Relaxed structures from a DFT study of Ru on Ga's site in GaN (P63mc)

They can include metastable forms and reference structures, such as a clean host or a free molecule. Learned potentials proposed many of the starting structures, and made any amorphous part.

A periodic cell (Ga149N150Ru, charge +1), relaxed in r2SCAN:
300
Lattice="15.919 0 0 -7.9595 13.7863 0 0 0 15.5531" pbc="T T T"
Ga -0.003 1.839 -0.001
Ga 3.182 1.839 0.002
Ga 6.367 1.839 0.002
Ga 9.552 1.839 -0.001
Ga 12.734 1.839 0
Ga -1.594 4.596 0
Ga 1.589 4.597 -0.001
Ga 7.96 4.597 -0.001
Ga 11.143 4.596 0
Ga -3.185 7.352 0
Ga -0.002 7.353 0
Ga 3.182 7.354 0
Ga 6.367 7.354 0
Ga 9.551 7.353 0
Ga -4.777 10.108 -0.001
Ga -1.593 10.108 -0.001
Ga 1.591 10.109 0
Ga 4.774 10.11 0
Ga 7.957 10.109 0
Ga -3.185 12.867 0.002
Ga 3.183 12.867 0
Ga 6.365 12.867 0
N -0.002 1.839 1.953
N 3.183 1.838 1.961
N 6.366 1.838 1.961
N 9.551 1.839 1.953
N 12.734 1.839 1.953
N -1.594 4.596 1.953
N 1.59 4.596 1.953
N 4.774 4.597 1.953
N 7.959 4.596 1.953
N 11.142 4.596 1.953
N -3.185 7.353 1.953
N -0.002 7.353 1.953
N 3.182 7.353 1.954
N 6.366 7.353 1.954
N 9.55 7.353 1.953
N -4.777 10.109 1.953
N -1.593 10.109 1.953
N 1.591 10.11 1.954
N 4.774 10.11 1.953
N 7.958 10.11 1.954
N -6.37 12.867 1.953
N -3.185 12.868 1.961
N 0 12.867 1.953
N 3.183 12.867 1.954
N 6.366 12.867 1.954
Ga 1.584 0.917 2.584
Ga 4.774 0.919 2.587
Ga 7.964 0.917 2.584
Ga 11.144 0.919 2.59
Ga 14.324 0.919 2.59
Ga -0.003 3.678 2.589
Ga 3.181 3.683 2.584
Ga 6.367 3.683 2.584
Ga 9.552 3.678 2.589
Ga 12.734 3.677 2.59
Ga -1.594 6.434 2.59
Ga 1.59 6.436 2.59
Ga 4.774 6.437 2.59
Ga 7.959 6.436 2.59
Ga 11.142 6.434 2.59
Ga -3.185 9.189 2.589
Ga 0 9.19 2.59
Ga 3.183 9.192 2.591
Ga 6.366 9.191 2.591
Ga 9.548 9.19 2.59
Ga -4.782 11.944 2.584
Ga -1.588 11.944 2.584
Ga 1.594 11.947 2.59
Ga 4.774 11.947 2.591
Ga 7.955 11.947 2.59
N 1.585 0.917 4.544
N 7.964 0.917 4.544
N 11.143 0.919 4.545
N 14.325 0.919 4.545
N -0.001 3.677 4.545
N 3.182 3.683 4.544
N 6.367 3.683 4.544
N 9.55 3.677 4.545
N 12.734 3.677 4.545
N -1.593 6.434 4.545
N 1.591 6.435 4.545
N 4.774 6.434 4.546
N 7.958 6.435 4.545
N 11.142 6.434 4.545
N -3.185 9.191 4.545
N 0 9.191 4.545
N 3.183 9.191 4.545
N 6.366 9.191 4.545
N 9.549 9.19 4.545
N -4.782 11.945 4.544
N -1.588 11.945 4.544
N 1.591 11.948 4.546
N 4.774 11.948 4.545
N 7.958 11.948 4.546
N 4.774 0.919 4.568
Ga 3.165 1.848 5.145
Ga 6.383 1.848 5.145
Ga -3.185 12.848 5.145
Ga -0.009 1.84 5.179
Ga 9.558 1.84 5.179
Ga 12.734 1.839 5.181
Ga -1.595 4.597 5.182
Ga 1.585 4.601 5.179
Ga 4.774 4.602 5.181
Ga 7.964 4.601 5.179
Ga 11.144 4.597 5.182
Ga -3.185 7.351 5.182
Ga -0.002 7.352 5.181
Ga 3.182 7.355 5.182
Ga 6.367 7.355 5.182
Ga 9.551 7.352 5.181
Ga -4.779 10.103 5.179
Ga -1.591 10.103 5.179
Ga 1.592 10.109 5.182
Ga 4.774 10.11 5.183
Ga 7.957 10.109 5.182
Ga -6.374 12.864 5.181
Ga 0.004 12.864 5.181
Ga 3.185 12.867 5.182
Ga 6.364 12.867 5.182
N -0.004 1.841 7.135
N 9.552 1.841 7.135
N 12.734 1.84 7.136
N 3.161 1.851 7.133
N 6.388 1.851 7.133
N -1.593 4.596 7.137
N 1.587 4.596 7.135
N 4.774 4.597 7.139
N 7.962 4.596 7.135
N 11.142 4.596 7.137
N -3.185 7.353 7.136
N -0.003 7.352 7.136
N 3.181 7.353 7.137
N 6.367 7.353 7.137
N 9.552 7.352 7.136
N -4.776 10.107 7.135
N -1.594 10.107 7.135
N 1.59 10.109 7.137
N 4.774 10.11 7.137
N 7.959 10.109 7.137
N -3.185 12.842 7.133
N -6.37 12.867 7.139
N 0 12.867 7.139
N 3.183 12.868 7.137
N 6.366 12.868 7.137
Ru 4.774 0.919 7.7
Ga 1.551 0.904 7.795
Ga 7.998 0.904 7.795
Ga 11.149 0.918 7.778
Ga 14.319 0.918 7.778
Ga -0.007 3.68 7.78
Ga 3.176 3.719 7.795
Ga 6.373 3.719 7.795
Ga 9.556 3.68 7.78
Ga 12.734 3.678 7.777
Ga -1.595 6.433 7.777
Ga 1.588 6.441 7.778
Ga 4.774 6.445 7.779
Ga 7.96 6.441 7.778
Ga 11.143 6.433 7.777
Ga -3.185 9.184 7.78
Ga 0.004 9.186 7.778
Ga 3.184 9.192 7.777
Ga 6.365 9.192 7.777
Ga 9.545 9.186 7.778
Ga -4.81 11.922 7.795
Ga -1.56 11.922 7.795
Ga 1.6 11.943 7.779
Ga 4.774 11.947 7.777
Ga 7.948 11.943 7.779
N 1.586 0.917 9.735
N 4.774 0.919 9.702
N 7.963 0.917 9.734
N 11.142 0.919 9.729
N 14.325 0.919 9.729
N -0.001 3.677 9.731
N 3.182 3.681 9.735
N 6.367 3.681 9.734
N 9.55 3.676 9.731
N 12.734 3.676 9.729
N -1.593 6.434 9.729
N 1.591 6.434 9.729
N 4.774 6.434 9.73
N 7.958 6.434 9.729
N 11.142 6.434 9.729
N -3.185 9.191 9.731
N -0.001 9.191 9.729
N 3.183 9.191 9.729
N 6.366 9.191 9.729
N 9.55 9.191 9.729
N -4.781 11.946 9.735
N -1.589 11.946 9.734
N 1.591 11.948 9.73
N 4.774 11.948 9.729
N 7.958 11.948 9.73
Ga -0.01 1.842 10.376
Ga 3.166 1.848 10.371
Ga 6.383 1.848 10.371
Ga 9.559 1.842 10.376
Ga 12.734 1.839 10.371
Ga -1.595 4.597 10.371
Ga 1.583 4.601 10.376
Ga 4.774 4.603 10.38
Ga 7.965 4.601 10.376
Ga 11.144 4.597 10.371
Ga -3.185 7.35 10.371
Ga -0.002 7.352 10.371
Ga 3.182 7.355 10.371
Ga 6.367 7.355 10.371
Ga 9.551 7.352 10.371
Ga -4.779 10.101 10.376
Ga -1.592 10.101 10.376
Ga 1.592 10.109 10.371
Ga 4.774 10.11 10.37
Ga 7.957 10.109 10.371
Ga -3.185 12.848 10.371
Ga -6.375 12.864 10.38
Ga 0.005 12.864 10.38
Ga 3.185 12.867 10.371
Ga 6.364 12.867 10.371
N -0.001 1.839 12.325
N 3.185 1.837 12.317
N 6.363 1.837 12.317
N 9.55 1.839 12.325
N 12.734 1.838 12.322
N -1.593 4.596 12.322
N 1.591 4.595 12.325
N 4.774 4.596 12.327
N 7.958 4.595 12.325
N 11.142 4.596 12.322
N -3.185 7.353 12.322
N -0.001 7.353 12.322
N 3.182 7.353 12.322
N 6.366 7.353 12.322
N 9.55 7.353 12.322
N -4.777 10.11 12.325
N -1.594 10.11 12.325
N 1.59 10.11 12.322
N 4.774 10.11 12.322
N 7.958 10.11 12.322
N -6.369 12.867 12.327
N -3.185 12.871 12.317
N -0.001 12.867 12.327
N 3.182 12.868 12.322
N 6.366 12.868 12.322
Ga 1.589 0.919 12.964
Ga 4.774 0.919 12.967
Ga 7.96 0.919 12.964
Ga 11.144 0.918 12.963
Ga 14.324 0.918 12.963
Ga -0.003 3.678 12.964
Ga 3.182 3.678 12.964
Ga 6.367 3.678 12.964
Ga 9.552 3.678 12.964
Ga 12.734 3.677 12.962
Ga -1.593 6.434 12.962
Ga 1.591 6.436 12.963
Ga 4.774 6.437 12.964
Ga 7.958 6.436 12.963
Ga 11.142 6.434 12.962
Ga -3.185 9.189 12.964
Ga 0 9.19 12.963
Ga 3.183 9.191 12.962
Ga 6.366 9.191 12.962
Ga 9.549 9.19 12.963
Ga -4.778 11.947 12.964
Ga -1.592 11.947 12.964
Ga 1.594 11.947 12.964
Ga 4.774 11.948 12.962
Ga 7.955 11.947 12.964
N 1.592 0.92 14.916
N 4.774 0.919 14.917
N 7.957 0.92 14.916
N 11.142 0.919 14.915
N 14.326 0.919 14.915
N -0.002 3.677 14.915
N 3.182 3.675 14.916
N 6.366 3.675 14.916
N 9.55 3.677 14.915
N 12.734 3.677 14.914
N -1.593 6.434 14.914
N 1.591 6.434 14.915
N 4.774 6.434 14.915
N 7.958 6.434 14.915
N 11.142 6.434 14.914
N -3.185 9.191 14.915
N -0.001 9.191 14.915
N 3.183 9.191 14.914
N 6.366 9.191 14.914
N 9.55 9.191 14.915
N -4.776 11.949 14.916
N -1.594 11.949 14.916
N 1.591 11.948 14.915
N 4.774 11.948 14.914
N 7.958 11.948 14.915
Ga 4.774 4.598 15.551
Ga -6.371 12.866 15.551
Ga 0 12.866 15.551

A periodic cell (Ga149N150Ru, net moment 1 μB), relaxed in r2SCAN:
300
Lattice="15.919 0 0 -7.9595 13.7863 0 0 0 15.5531" pbc="T T T"
Ga 0 1.837 -0.001
Ga 6.368 1.838 0
Ga 9.552 1.839 0
Ga 12.735 1.839 0
Ga 1.591 4.597 0.003
Ga 7.96 4.596 0
Ga 11.144 4.596 0
Ga -3.185 7.354 -0.001
Ga 0.001 7.352 0.003
Ga 3.179 7.35 0.004
Ga 9.55 7.353 0
Ga -4.778 10.11 0.001
Ga 7.958 10.109 0
Ga -6.369 12.866 0.001
Ga -3.185 12.867 0
Ga 0 12.868 0
Ga 3.184 12.868 0
Ga 6.367 12.866 0
N 3.184 1.835 1.949
N 4.778 4.594 1.948
N -1.595 10.112 1.949
N 1.592 10.113 1.948
N 0 1.837 1.952
N 6.369 1.838 1.952
N 9.553 1.839 1.953
N 12.736 1.84 1.954
N -1.591 4.596 1.952
N 1.592 4.597 1.962
N 7.961 4.596 1.953
N 11.145 4.596 1.954
N 3.177 7.349 1.964
N -3.186 7.354 1.952
N 0.001 7.353 1.962
N 6.366 7.352 1.952
N 9.55 7.353 1.953
N -4.778 10.11 1.954
N 4.774 10.109 1.952
N 7.957 10.109 1.953
N -6.369 12.866 1.954
N -3.185 12.867 1.952
N 0 12.869 1.952
N 3.184 12.869 1.953
N 6.367 12.866 1.953
Ga 1.592 0.918 2.592
Ga 4.777 0.918 2.59
Ga 7.961 0.92 2.592
Ga 11.144 0.921 2.592
Ga 14.327 0.918 2.591
Ga -0.003 3.673 2.59
Ga 3.19 3.672 2.585
Ga 6.37 3.676 2.591
Ga 9.553 3.677 2.592
Ga 12.736 3.678 2.594
Ga -1.596 6.434 2.59
Ga 1.587 6.431 2.612
Ga 4.777 6.43 2.589
Ga 7.958 6.433 2.591
Ga 11.141 6.434 2.591
Ga -3.185 9.193 2.592
Ga -0.002 9.199 2.585
Ga 3.181 9.194 2.589
Ga 6.365 9.19 2.592
Ga 9.549 9.191 2.592
Ga -4.777 11.948 2.592
Ga 4.775 11.948 2.591
Ga 7.958 11.947 2.592
Ga -1.592 11.951 2.59
Ga 1.592 11.951 2.591
N 1.593 0.917 4.545
N 4.781 0.917 4.541
N 7.963 0.921 4.545
N 11.146 0.922 4.545
N 14.326 0.916 4.544
N -0.004 3.669 4.542
N 3.199 3.665 4.533
N 6.372 3.675 4.544
N 9.555 3.678 4.545
N 12.739 3.679 4.548
N -1.601 6.435 4.542
N 4.778 6.428 4.541
N 7.958 6.433 4.544
N 11.139 6.434 4.544
N -3.185 9.194 4.545
N -0.003 9.21 4.533
N 3.18 9.196 4.541
N 6.364 9.189 4.546
N 9.549 9.191 4.545
N -4.776 11.948 4.545
N 4.774 11.948 4.544
N 7.958 11.947 4.545
N -1.592 11.955 4.541
N 1.593 11.953 4.544
N 1.581 6.428 4.596
Ga -0.001 1.831 5.184
Ga 3.19 1.829 5.186
Ga 6.37 1.837 5.184
Ga 9.554 1.84 5.184
Ga 12.738 1.84 5.185
Ga -1.587 4.599 5.187
Ga 1.602 4.555 5.179
Ga 4.78 4.59 5.184
Ga 7.962 4.595 5.184
Ga 11.146 4.597 5.185
Ga -3.192 7.356 5.184
Ga -0.031 7.382 5.179
Ga 3.196 7.36 5.172
Ga 6.368 7.351 5.184
Ga 9.548 7.353 5.184
Ga -4.779 10.111 5.185
Ga -1.597 10.121 5.186
Ga 1.589 10.116 5.184
Ga 4.773 10.112 5.184
Ga 7.956 10.109 5.185
Ga -6.369 12.865 5.185
Ga -3.184 12.868 5.183
Ga 0 12.871 5.184
Ga 3.185 12.87 5.184
Ga 6.366 12.865 5.184
N -0.006 1.816 7.136
N 3.203 1.8 7.136
N 6.373 1.836 7.138
N 9.556 1.841 7.138
N 12.74 1.843 7.138
N 1.639 4.444 7.12
N -1.576 4.605 7.142
N 4.786 4.584 7.137
N 7.966 4.595 7.138
N 11.149 4.598 7.138
N 6.368 7.35 7.137
N -3.207 7.36 7.136
N 3.223 7.374 7.125
N 9.544 7.353 7.137
N -0.111 7.47 7.12
N -4.784 10.111 7.138
N -1.616 10.146 7.136
N 1.587 10.125 7.137
N 4.772 10.112 7.137
N 7.953 10.107 7.138
N -6.372 12.86 7.138
N -3.187 12.866 7.136
N 0 12.874 7.138
N 3.186 12.874 7.138
N 6.364 12.862 7.137
Ru 1.543 6.407 7.663
Ga 1.597 0.911 7.776
Ga 4.788 0.906 7.78
Ga 7.966 0.923 7.778
Ga 11.147 0.924 7.777
Ga 14.323 0.91 7.779
Ga 0 3.645 7.785
Ga 3.225 3.629 7.792
Ga 6.379 3.672 7.778
Ga 9.558 3.678 7.777
Ga 12.743 3.681 7.777
Ga -1.621 6.45 7.785
Ga 4.781 6.418 7.783
Ga 7.958 6.433 7.778
Ga 11.132 6.435 7.779
Ga -3.189 9.2 7.776
Ga 3.173 9.203 7.783
Ga 6.362 9.188 7.777
Ga 9.546 9.191 7.777
Ga -0.022 9.251 7.792
Ga -4.778 11.947 7.776
Ga 4.774 11.948 7.778
Ga 7.956 11.944 7.777
Ga -1.598 11.966 7.78
Ga 1.594 11.96 7.778
N 1.593 0.916 9.731
N 4.78 0.916 9.734
N 7.963 0.921 9.731
N 11.145 0.921 9.73
N 14.326 0.916 9.732
N -0.002 3.669 9.733
N 3.195 3.663 9.739
N 6.371 3.675 9.731
N 9.554 3.678 9.73
N 12.738 3.678 9.73
N -1.6 6.436 9.733
N 1.579 6.427 9.712
N 4.775 6.428 9.731
N 7.957 6.433 9.731
N 11.139 6.435 9.732
N -3.187 9.194 9.731
N -0.006 9.207 9.739
N 3.179 9.193 9.731
N 6.363 9.189 9.73
N 9.548 9.19 9.73
N -4.777 11.948 9.73
N 4.774 11.947 9.731
N 7.957 11.946 9.73
N -1.593 11.954 9.734
N 1.592 11.952 9.731
Ga 3.175 7.348 10.349
Ga 0 1.832 10.372
Ga 3.186 1.829 10.376
Ga 6.37 1.838 10.371
Ga 9.554 1.84 10.37
Ga 12.737 1.84 10.369
Ga -1.589 4.598 10.37
Ga 1.597 4.589 10.354
Ga 4.778 4.592 10.374
Ga 7.961 4.595 10.37
Ga 11.145 4.597 10.37
Ga -3.189 7.357 10.372
Ga -0.004 7.361 10.354
Ga 6.364 7.351 10.37
Ga 9.548 7.353 10.37
Ga -4.78 10.11 10.369
Ga -1.599 10.117 10.376
Ga 1.59 10.114 10.374
Ga 4.772 10.108 10.37
Ga 7.956 10.108 10.369
Ga -6.37 12.864 10.369
Ga -3.185 12.867 10.373
Ga 0 12.87 10.371
Ga 3.184 12.87 10.37
Ga 6.366 12.865 10.37
N 0 1.837 12.324
N 3.183 1.835 12.327
N 6.368 1.838 12.324
N 9.552 1.839 12.323
N 12.736 1.839 12.323
N -1.591 4.597 12.323
N 1.592 4.595 12.315
N 4.776 4.594 12.326
N 7.96 4.595 12.323
N 11.144 4.596 12.323
N -3.186 7.354 12.324
N -0.001 7.354 12.315
N 3.179 7.35 12.311
N 6.365 7.352 12.323
N 9.549 7.353 12.323
N -4.779 10.11 12.322
N -1.595 10.112 12.327
N 1.591 10.112 12.326
N 4.773 10.109 12.323
N 7.957 10.109 12.322
N -6.37 12.865 12.322
N -3.186 12.867 12.325
N 0 12.868 12.324
N 3.184 12.869 12.323
N 6.366 12.866 12.323
Ga 1.591 0.916 12.963
Ga 4.777 0.918 12.963
Ga 7.961 0.92 12.962
Ga 11.144 0.92 12.962
Ga 14.326 0.918 12.962
Ga 0.002 3.677 12.959
Ga 3.182 3.676 12.96
Ga 6.369 3.676 12.962
Ga 9.552 3.677 12.962
Ga 12.736 3.677 12.961
Ga -1.591 6.436 12.959
Ga 1.589 6.433 12.956
Ga 4.771 6.434 12.958
Ga 7.957 6.433 12.961
Ga 11.142 6.434 12.962
Ga -3.187 9.192 12.963
Ga -0.002 9.19 12.96
Ga 3.181 9.187 12.958
Ga 6.365 9.19 12.961
Ga 9.549 9.191 12.961
Ga -4.778 11.947 12.962
Ga 4.774 11.947 12.961
Ga 7.958 11.947 12.961
Ga -1.592 11.95 12.963
Ga 1.592 11.95 12.962
N 1.591 0.917 14.915
N 4.777 0.919 14.915
N 7.96 0.92 14.915
N 11.144 0.92 14.915
N 14.326 0.919 14.915
N 0.001 3.677 14.915
N 3.182 3.677 14.915
N 6.369 3.676 14.914
N 9.552 3.677 14.915
N 12.736 3.677 14.914
N -1.592 6.435 14.915
N 1.59 6.433 14.913
N 4.772 6.435 14.914
N 7.958 6.434 14.914
N 11.142 6.434 14.915
N -3.186 9.192 14.915
N -0.001 9.19 14.915
N 3.182 9.187 14.914
N 6.366 9.191 14.914
N 9.55 9.191 14.914
N -4.777 11.948 14.915
N -1.592 11.95 14.915
N 1.592 11.95 14.914
N 4.774 11.947 14.914
N 7.958 11.947 14.914
Ga 4.776 4.595 15.549
Ga 1.591 10.111 15.549
Ga 3.183 1.837 15.551
Ga -1.592 4.596 15.551
Ga 6.365 7.352 15.551
Ga -1.594 10.111 15.551
Ga 4.774 10.109 15.551

A periodic cell (Ga149N150Ru, charge -1, net moment 4 μB), relaxed in r2SCAN:
300
Lattice="15.919 0 0 -7.9595 13.7863 0 0 0 15.5531" pbc="T T T"
Ga 6.375 1.839 0.002
Ga 9.54 1.841 0.001
Ga 7.956 4.598 0
Ga -3.192 7.36 0.001
Ga 3.185 7.357 0
Ga 6.366 7.353 0
Ga 9.547 7.354 0
Ga -4.774 10.102 0.002
Ga -1.593 10.109 -0.001
Ga 4.772 10.106 0
Ga -0.001 12.868 -0.001
Ru -0.022 1.85 0.06
N 3.195 1.835 1.959
N 6.373 1.84 1.957
N 9.549 1.84 1.956
N 12.733 1.835 1.956
N -1.591 4.598 1.956
N 1.593 4.6 1.952
N 4.775 4.595 1.954
N 7.958 4.597 1.955
N 11.143 4.595 1.954
N -3.187 7.353 1.956
N -0.001 7.353 1.952
N 3.185 7.355 1.955
N 6.367 7.352 1.954
N 9.549 7.352 1.955
N -4.775 10.103 1.957
N -1.593 10.109 1.954
N 1.591 10.11 1.953
N 4.774 10.107 1.955
N 7.959 10.11 1.954
N -6.36 12.858 1.959
N -3.182 12.865 1.954
N 0 12.867 1.954
N 3.182 12.867 1.952
N 6.364 12.863 1.952
N 0.017 1.828 2.181
Ga 1.614 0.906 2.626
Ga 4.78 0.919 2.592
Ga 7.961 0.919 2.594
Ga 11.144 0.92 2.59
Ga 14.327 0.912 2.611
Ga 0.006 3.68 2.611
Ga 3.177 3.672 2.589
Ga 6.366 3.677 2.591
Ga 9.552 3.677 2.591
Ga 12.742 3.672 2.589
Ga -1.593 6.431 2.59
Ga 1.592 6.432 2.588
Ga 4.774 6.432 2.591
Ga 7.958 6.434 2.592
Ga 11.142 6.432 2.591
Ga -3.184 9.189 2.594
Ga 0 9.189 2.589
Ga 3.183 9.191 2.592
Ga 6.367 9.192 2.591
Ga 9.55 9.191 2.591
Ga -4.774 11.943 2.592
Ga -1.592 11.947 2.59
Ga 1.593 11.949 2.589
Ga 4.777 11.948 2.588
Ga 7.96 11.955 2.589
N 4.782 0.918 4.548
N 7.959 0.918 4.547
N 11.138 0.919 4.546
N 3.183 3.676 4.548
N 6.368 3.677 4.546
N 9.549 3.677 4.546
N 12.734 3.677 4.547
N -1.595 6.438 4.546
N 1.593 6.437 4.545
N 4.776 6.434 4.545
N 7.958 6.434 4.546
N 11.141 6.434 4.546
N -3.183 9.191 4.547
N -0.001 9.192 4.544
N 3.182 9.191 4.546
N 6.367 9.19 4.545
N 9.551 9.19 4.546
N -4.772 11.943 4.548
N -1.591 11.947 4.545
N 1.59 11.947 4.544
N 4.772 11.944 4.545
N 7.959 11.948 4.548
N 1.614 0.906 4.584
N 14.308 0.908 4.577
N -0.001 3.698 4.577
Ga 0 1.838 5.161
Ga 3.192 1.838 5.194
Ga 6.369 1.838 5.185
Ga 9.55 1.838 5.183
Ga 12.729 1.838 5.19
Ga -1.595 4.6 5.19
Ga 1.593 4.6 5.192
Ga 4.774 4.595 5.182
Ga 7.958 4.596 5.184
Ga 11.143 4.595 5.181
Ga -3.185 7.353 5.183
Ga -0.001 7.353 5.181
Ga 3.183 7.353 5.182
Ga 6.366 7.353 5.184
Ga 9.55 7.353 5.184
Ga -4.775 10.108 5.185
Ga -1.592 10.11 5.184
Ga 1.591 10.11 5.183
Ga 4.774 10.109 5.182
Ga 7.958 10.111 5.182
Ga -6.364 12.859 5.194
Ga -3.183 12.866 5.184
Ga 0 12.866 5.184
Ga 3.183 12.867 5.181
Ga 6.364 12.863 5.192
N 0 1.838 7.129
N 3.189 1.84 7.145
N 6.368 1.839 7.138
N 9.548 1.839 7.137
N 12.729 1.84 7.143
N -1.597 4.599 7.143
N 1.596 4.599 7.144
N 4.778 4.597 7.135
N 7.958 4.596 7.138
N 11.138 4.598 7.134
N -3.187 7.354 7.137
N -0.001 7.355 7.135
N 3.184 7.354 7.136
N 6.367 7.353 7.137
N 9.549 7.353 7.138
N -4.776 10.108 7.138
N -1.593 10.11 7.138
N 1.59 10.11 7.137
N 4.774 10.108 7.136
N 7.958 10.106 7.135
N -6.367 12.861 7.145
N -3.183 12.866 7.138
N -0.001 12.867 7.138
N 3.181 12.866 7.135
N 6.366 12.861 7.144
Ga 1.589 0.92 7.77
Ga 4.777 0.918 7.779
Ga 7.959 0.919 7.777
Ga 11.14 0.918 7.775
Ga 14.328 0.921 7.769
Ga -0.001 3.674 7.769
Ga 3.186 3.678 7.776
Ga 6.366 3.677 7.777
Ga 9.55 3.677 7.776
Ga 12.73 3.679 7.773
Ga -1.593 6.436 7.775
Ga 1.591 6.436 7.776
Ga 4.774 6.434 7.776
Ga 7.958 6.434 7.777
Ga 11.142 6.434 7.776
Ga -3.185 9.191 7.777
Ga -0.001 9.191 7.777
Ga 3.183 9.191 7.776
Ga 6.366 9.191 7.776
Ga 9.55 9.191 7.777
Ga -4.775 11.947 7.779
Ga -1.593 11.948 7.778
Ga 1.591 11.948 7.777
Ga 4.772 11.947 7.776
Ga 7.959 11.944 7.776
N 1.592 0.919 9.722
N 4.778 0.917 9.729
N 7.957 0.919 9.729
N 11.136 0.917 9.725
N 14.324 0.919 9.722
N -0.002 3.678 9.722
N 3.187 3.678 9.723
N 6.367 3.677 9.729
N 9.548 3.677 9.728
N 12.728 3.68 9.72
N -1.594 6.44 9.725
N 1.59 6.44 9.725
N 4.774 6.434 9.729
N 7.958 6.434 9.73
N 11.141 6.435 9.728
N -3.185 9.192 9.729
N -0.001 9.192 9.73
N 3.182 9.191 9.729
N 6.366 9.191 9.729
N 9.55 9.191 9.729
N -4.773 11.946 9.729
N -1.593 11.948 9.731
N 1.59 11.948 9.73
N 4.769 11.946 9.725
N 7.959 11.943 9.723
Ga -0.001 1.838 10.368
Ga 3.183 1.839 10.364
Ga 6.366 1.838 10.371
Ga 9.549 1.838 10.37
Ga 12.73 1.841 10.357
Ga -1.598 4.598 10.357
Ga 1.594 4.597 10.357
Ga 4.774 4.596 10.371
Ga 7.957 4.595 10.37
Ga 11.141 4.596 10.37
Ga -3.186 7.353 10.37
Ga -0.002 7.352 10.371
Ga 3.182 7.353 10.37
Ga 6.365 7.353 10.37
Ga 9.55 7.354 10.37
Ga -4.777 10.111 10.371
Ga -1.593 10.11 10.371
Ga 1.59 10.11 10.37
Ga 4.774 10.111 10.37
Ga 7.958 10.11 10.371
Ga -6.369 12.866 10.364
Ga -3.186 12.868 10.374
Ga -0.001 12.868 10.371
Ga 3.183 12.868 10.371
Ga 6.366 12.864 10.357
N -0.002 1.839 12.317
N 3.19 1.843 12.306
N 6.367 1.84 12.321
N 9.546 1.84 12.32
N 12.719 1.847 12.297
N -1.609 4.604 12.297
N 1.604 4.603 12.297
N 4.777 4.598 12.322
N 7.957 4.597 12.322
N 11.136 4.599 12.321
N -3.189 7.355 12.32
N -0.002 7.352 12.322
N 3.183 7.355 12.32
N 6.366 7.353 12.322
N 9.548 7.354 12.322
N -4.778 10.109 12.321
N -1.594 10.11 12.323
N 1.59 10.11 12.322
N 4.773 10.108 12.32
N 7.958 10.107 12.322
N -6.369 12.858 12.306
N -3.186 12.868 12.325
N -0.002 12.868 12.323
N 3.183 12.869 12.322
N 6.366 12.852 12.297
Ga 14.309 0.911 12.939
Ga -0.002 3.695 12.939
Ga 1.599 0.915 12.964
Ga 4.771 0.923 12.967
Ga 7.957 0.921 12.963
Ga 11.143 0.924 12.964
Ga 3.179 3.675 12.958
Ga 6.365 3.676 12.963
Ga 9.549 3.677 12.962
Ga 12.734 3.676 12.956
Ga -1.597 6.431 12.964
Ga 1.591 6.429 12.964
Ga 4.773 6.434 12.962
Ga 7.957 6.434 12.961
Ga 11.141 6.435 12.962
Ga -3.187 9.191 12.963
Ga -0.002 9.189 12.963
Ga 3.183 9.191 12.962
Ga 6.366 9.192 12.962
Ga 9.549 9.192 12.963
Ga -4.782 11.95 12.967
Ga -1.595 11.949 12.964
Ga 1.592 11.95 12.963
Ga 4.778 11.95 12.964
Ga 7.958 11.952 12.958
N 14.168 0.846 14.832
N -0.017 3.849 14.832
N 1.738 0.834 14.866
N 4.807 0.919 14.917
N 7.958 0.919 14.914
N 11.107 0.922 14.914
N 3.184 3.679 14.91
N 6.367 3.679 14.916
N 9.544 3.68 14.915
N 12.723 3.683 14.91
N 4.777 6.435 14.915
N 7.956 6.435 14.914
N 11.136 6.437 14.915
N -1.613 6.463 14.914
N 1.604 6.455 14.914
N -3.185 9.192 14.914
N -0.001 9.193 14.915
N 3.182 9.191 14.914
N 6.366 9.188 14.915
N 9.548 9.189 14.916
N -4.761 11.92 14.917
N -1.59 11.946 14.916
N 1.589 11.947 14.915
N 4.763 11.926 14.914
N 7.957 11.945 14.91
Ga 12.718 1.835 15.549
Ga -1.598 4.61 15.549
Ga 1.581 4.598 15.544
Ga -0.003 7.349 15.547
Ga -3.187 12.868 15.549
Ga 3.186 12.871 15.547
Ga 6.36 12.874 15.544
Ga 3.194 1.833 15.55
Ga 4.769 4.595 15.551
Ga 11.141 4.596 15.551
Ga 1.591 10.11 15.551
Ga 7.957 10.115 15.551
Ga -6.358 12.861 15.55
